Relaxed surfaces of BaBeSi (P63/mmc)

Miller indices refer to the conventional cell with roughly a = 4.1 Å, c = 9.8 Å. A slab's termination, or an adsorbate's site, needn't be the most stable one. Unless it was free, the lattice is the bulk crystal's, which may come from another functional.

A (10-12) slab (10 Ba, 10 Be and 10 Si atoms), relaxed in r2SCAN:
30
Lattice="4.1197 0 0 0 12.2543 0 0 0 28.3689" pbc="T T F"
Ba 0 7.964 8.045
Si 2.06 5.413 8.235
Be 0 11.236 8.341
Ba 2.06 2.148 8.359
Si 2.06 10.807 8.82
Be 0 4.686 8.927
Si 0 3.153 10.776
Be 2.06 9.352 10.765
Ba 2.06 6.011 11.335
Ba 0 12.144 11.385
Si 0 8.722 11.69
Be 2.06 2.534 11.757
Si 2.06 1.222 13.731
Be 0 7.366 13.658
Ba 0 3.945 14.184
Ba 2.06 10.072 14.184
Si 2.06 6.668 14.638
Be 0 0.524 14.711
Be 2.06 5.355 16.612
Si 0 11.421 16.679
Ba 2.06 1.878 17.034
Ba 0 8 16.984
Si 0 4.736 17.593
Be 2.06 10.792 17.604
Be 0 3.203 19.442
Si 2.06 9.336 19.549
Ba 2.06 5.742 20.01
Be 0 8.907 20.028
Si 2.06 2.476 20.134
Ba 0 12.179 20.324

A (10-10) slab (8 Ba, 8 Be and 8 Si atoms), relaxed in r2SCAN:
24
Lattice="4.1197 0 0 0 9.9626 0 0 0 31.2601" pbc="T T F"
Be 2.06 2.491 8.416
Si 0 2.491 9.065
Ba 2.06 5.199 10.114
Ba 2.06 9.745 10.114
Be 0 2.491 11.41
Si 0 7.472 11.563
Si 2.06 2.491 12.539
Be 2.06 7.472 12.724
Ba 0 0.04 13.816
Ba 0 4.941 13.816
Be 2.06 2.491 14.99
Si 2.06 7.472 15.072
Si 0 2.491 16.188
Be 0 7.472 16.27
Ba 2.06 5.021 17.444
Ba 2.06 9.923 17.444
Be 0 2.491 18.536
Si 0 7.472 18.721
Si 2.06 2.491 19.697
Be 2.06 7.472 19.85
Ba 0 0.218 21.146
Ba 0 4.763 21.146
Si 2.06 7.472 22.195
Be 0 7.472 22.845

A (10-13) slab (20 Ba, 20 Be and 20 Si atoms), relaxed in r2SCAN:
60
Lattice="8.2393 0 0 2.0598 14.6223 0 0 0 27.954" pbc="T T F"
Ba 8.241 0.276 7.951
Be 4.122 2.648 8.505
Be 8.24 3.264 8.56
Si 2.016 2.615 8.962
Si 6.227 2.611 8.966
Ba 2.066 6.225 9.132
Ba 6.169 6.2 9.129
Si 6.181 9.393 9.707
Si 2.056 9.483 9.655
Be 4.107 8.594 10.207
Be 8.25 8.587 10.208
Ba 4.183 11.988 10.166
Ba 8.174 11.987 10.172
Be 2.082 0.79 10.528
Be 6.16 0.789 10.529
Si 2.061 14.495 11.205
Si 4.12 0.009 11.345
Ba 4.117 3.411 11.689
Ba 8.243 3.366 11.731
Si 4.118 6.697 11.682
Si 8.239 6.674 11.663
Be 2.059 5.883 12.525
Be 6.18 5.884 12.523
Ba 2.058 9.375 12.85
Be 2.06 12.769 12.82
Ba 6.18 9.385 12.881
Be 6.18 12.828 12.879
Si 4.116 11.957 13.661
Si 8.243 11.962 13.672
Ba 2.06 0.782 13.977
Ba 6.179 0.782 13.977
Si 2.063 4.23 14.293
Si 6.176 4.226 14.282
Be 4.119 3.419 15.134
Be 8.239 3.359 15.075
Ba 4.122 6.812 15.104
Ba 8.238 6.803 15.073
Be 4.121 10.305 15.429
Be 8.239 10.304 15.431
Ba 6.176 12.821 16.223
Si 2.061 9.491 16.272
Si 6.18 9.514 16.291
Ba 2.063 12.776 16.265
Si 8.239 1.556 16.609
Si 4.118 1.692 16.749
Be 2.037 0.775 17.426
Be 6.199 0.776 17.425
Be 2.073 7.593 17.748
Be 6.169 7.601 17.746
Ba 1.996 4.199 17.788
Ba 6.244 4.2 17.782
Si 8.238 6.794 18.247
Si 4.124 6.705 18.299
Ba 4.114 9.962 18.822
Ba 8.249 9.987 18.825
Si 4.164 13.573 18.992
Si 8.192 13.577 18.988
Be 6.178 12.923 19.394
Be 2.058 13.539 19.449
Ba 4.118 1.289 20.003

A (11-24) slab (14 Ba, 14 Be and 14 Si atoms), relaxed in r2SCAN:
42
Lattice="7.1354 0 0 0 12.9283 0 0 0 25.3239" pbc="T T F"
Ba 0.074 3.974 7.742
Ba 7.062 10.438 7.742
Si 1.095 0.758 8.139
Si 6.04 7.222 8.139
Be 6.183 0.341 8.5
Be 0.952 6.805 8.5
Ba 3.625 2.525 9.344
Ba 3.511 8.989 9.344
Si 2.504 5.716 9.528
Be 4.855 5.762 9.504
Be 2.28 12.226 9.504
Si 4.631 12.18 9.528
Si 6.003 4.351 10.947
Si 1.133 10.815 10.947
Be 1.238 4.404 10.995
Be 5.898 10.868 10.995
Ba 0.055 1.283 11.295
Ba 7.081 7.747 11.295
Si 2.484 3.132 12.662
Be 4.785 3.132 12.662
Ba 3.568 6.365 12.662
Be 2.35 9.597 12.662
Si 4.651 9.597 12.662
Ba 3.568 12.829 12.662
Ba 0.055 4.982 14.028
Ba 7.081 11.447 14.028
Be 1.238 1.861 14.329
Be 5.898 8.325 14.329
Si 6.003 1.914 14.377
Si 1.133 8.378 14.377
Si 2.504 0.549 15.796
Be 4.855 0.503 15.82
Be 2.28 6.968 15.82
Si 4.631 7.013 15.796
Ba 3.625 3.74 15.98
Ba 3.511 10.204 15.98
Be 6.183 5.924 16.824
Be 0.952 12.388 16.824
Si 1.095 5.507 17.185
Si 6.04 11.971 17.185
Ba 0.074 2.291 17.582
Ba 7.062 8.755 17.582
